Relaxed surfaces of Pd3Cd (P63/mmc)

Miller indices refer to the conventional cell with roughly a = 5.6 Å, c = 4.6 Å. A slab's termination, or an adsorbate's site, needn't be the most stable one. Unless it was free, the lattice is the bulk crystal's, which may come from another functional.

A (0001) slab (4 Cd and 12 Pd atoms), relaxed in RPBE:
16
Lattice="5.7624 0 0 -2.8812 4.9903 0 0 0 21.4454" pbc="T T F"
Cd 0 3.327 7.13
Pd 1.44 0.831 7.227
Pd 4.323 0.831 7.227
Pd 2.881 3.328 7.227
Pd 0 1.65 9.54
Pd -1.452 4.165 9.54
Pd 1.452 4.165 9.54
Cd 2.881 1.663 9.555
Pd 1.429 0.825 11.905
Pd 4.334 0.825 11.905
Cd 0 3.327 11.89
Pd 2.881 3.34 11.905
Pd 0 1.662 14.218
Pd -1.442 4.159 14.218
Pd 1.442 4.159 14.218
Cd 2.881 1.663 14.315

A (0001) slab with O added as an adsorbate (4 Cd, 1 O and 12 Pd atoms), relaxed in RPBE with the first 8 atoms held:
17
Lattice="5.7624 0 0 -2.8812 4.9903 0 0 0 21.4454" pbc="T T F"
Cd 0 3.327 5.88
Pd 1.44 0.831 5.977
Pd 4.323 0.831 5.977
Pd 2.881 3.328 5.977
Pd 0 1.65 8.29
Cd 2.881 1.663 8.305
Pd -1.452 4.165 8.29
Pd 1.452 4.165 8.29
Pd 1.412 0.815 10.64
Pd 4.35 0.815 10.64
Cd 0 3.327 10.644
Pd 2.881 3.36 10.64
Cd 2.881 1.663 12.927
Pd 0 1.716 13.047
Pd -1.395 4.132 13.047
Pd 1.395 4.132 13.047
O 0 0 14.128

A (0001) slab with O added as an adsorbate (4 Cd, 1 O and 12 Pd atoms), relaxed in RPBE with the first 8 atoms held:
17
Lattice="5.7624 0 0 -2.8812 4.9903 0 0 0 21.4454" pbc="T T F"
Cd 0 3.327 5.88
Pd 1.44 0.831 5.977
Pd 4.323 0.831 5.977
Pd 2.881 3.328 5.977
Pd 0 1.65 8.29
Cd 2.881 1.663 8.305
Pd -1.452 4.165 8.29
Pd 1.452 4.165 8.29
Cd 0 3.327 10.627
Pd 1.417 0.818 10.665
Pd 4.346 0.818 10.665
Pd 2.881 3.354 10.665
Pd 0 1.639 13.045
Cd 2.881 1.663 12.971
Pd -1.462 4.171 13.045
Pd 1.462 4.171 13.045
O 0 3.327 14.197

A (0001) slab with O added as an adsorbate (4 Cd, 1 O and 12 Pd atoms), relaxed in RPBE with the first 8 atoms held:
17
Lattice="5.7624 0 0 -2.8812 4.9903 0 0 0 21.4454" pbc="T T F"
Cd 0 3.327 5.88
Pd 1.44 0.831 5.977
Pd 4.323 0.831 5.977
Pd 2.881 3.328 5.977
Pd 0 1.65 8.29
Cd 2.881 1.663 8.305
Pd -1.452 4.165 8.29
Pd 1.452 4.165 8.29
Pd 4.319 0.819 10.637
Cd -0.015 3.318 10.624
Pd 2.869 3.33 10.637
Pd 1.395 0.805 10.68
Pd 1.393 4.13 12.923
Pd -0.021 1.594 12.986
Pd -1.51 4.174 12.985
Cd 2.752 1.588 13.057
O -1.332 2.557 14.172

A (0001) slab with OH added as an adsorbate (4 Cd, 1 H, 1 O and 12 Pd atoms), relaxed in RPBE with the first 8 atoms held:
18
Lattice="5.7624 0 0 -2.8812 4.9903 0 0 0 21.4454" pbc="T T F"
Cd 0 3.327 5.88
Pd 1.44 0.831 5.977
Pd 4.323 0.831 5.977
Pd 2.881 3.328 5.977
Pd 0 1.65 8.29
Cd 2.881 1.663 8.305
Pd -1.452 4.165 8.29
Pd 1.452 4.165 8.29
Pd 1.446 0.838 10.616
Pd 4.316 0.838 10.616
Cd 0 3.324 10.642
Pd 2.881 3.406 10.704
Pd 0 1.51 12.916
Cd 2.881 1.596 12.998
Pd -1.454 4.012 13.004
Pd 1.454 4.012 13.004
O 0 4.418 14.597
H 0 3.68 15.231

A (0001) slab with OH added as an adsorbate (4 Cd, 1 H, 1 O and 12 Pd atoms), relaxed in RPBE with the first 8 atoms held:
18
Lattice="5.7624 0 0 -2.8812 4.9903 0 0 0 21.4454" pbc="T T F"
Cd 0 3.327 5.88
Pd 1.44 0.831 5.977
Pd 4.323 0.831 5.977
Pd 2.881 3.328 5.977
Pd 0 1.65 8.29
Cd 2.881 1.663 8.305
Pd -1.452 4.165 8.29
Pd 1.452 4.165 8.29
Pd 1.436 0.829 10.616
Pd 4.326 0.829 10.616
Cd 0 3.321 10.65
Pd 2.881 3.407 10.706
Pd 0 1.499 12.929
Cd 2.881 1.584 12.942
Pd -1.447 4.018 13.028
Pd 1.447 4.018 13.028
O 0 4.016 14.667
H 0 4.832 15.198

A (0001) slab with OH added as an adsorbate (4 Cd, 1 H, 1 O and 12 Pd atoms), relaxed in RPBE with the first 8 atoms held:
18
Lattice="5.7624 0 0 -2.8812 4.9903 0 0 0 21.4454" pbc="T T F"
Cd 0 3.327 5.88
Pd 1.44 0.831 5.977
Pd 4.323 0.831 5.977
Pd 2.881 3.328 5.977
Pd 0 1.65 8.29
Cd 2.881 1.663 8.305
Pd -1.452 4.165 8.29
Pd 1.452 4.165 8.29
Pd 1.46 0.84 10.642
Cd 0.005 3.314 10.626
Pd 2.889 3.335 10.615
Pd 4.364 0.831 10.685
Pd -1.486 4.135 12.899
Pd 1.382 4.162 12.918
Pd -0.079 1.626 12.991
Cd 2.883 1.656 13.118
O 1.201 1.879 14.707
H 1.057 2.705 15.205

A (0001) slab with OH added as an adsorbate (4 Cd, 1 H, 1 O and 12 Pd atoms), relaxed in RPBE with the first 8 atoms held:
18
Lattice="5.7624 0 0 -2.8812 4.9903 0 0 0 21.4454" pbc="T T F"
Cd 0 3.327 5.88
Pd 1.44 0.831 5.977
Pd 4.323 0.831 5.977
Pd 2.881 3.328 5.977
Pd 0 1.65 8.29
Cd 2.881 1.663 8.305
Pd -1.452 4.165 8.29
Pd 1.452 4.165 8.29
Cd 0 3.334 10.634
Pd 2.881 3.354 10.613
Pd 1.411 0.845 10.655
Pd 4.351 0.845 10.655
Pd -1.436 4.158 12.93
Pd 1.436 4.158 12.93
Pd 0 1.646 13.043
Cd 2.881 1.669 13.029
O 0 1.776 15.052
H 0 2.709 15.337
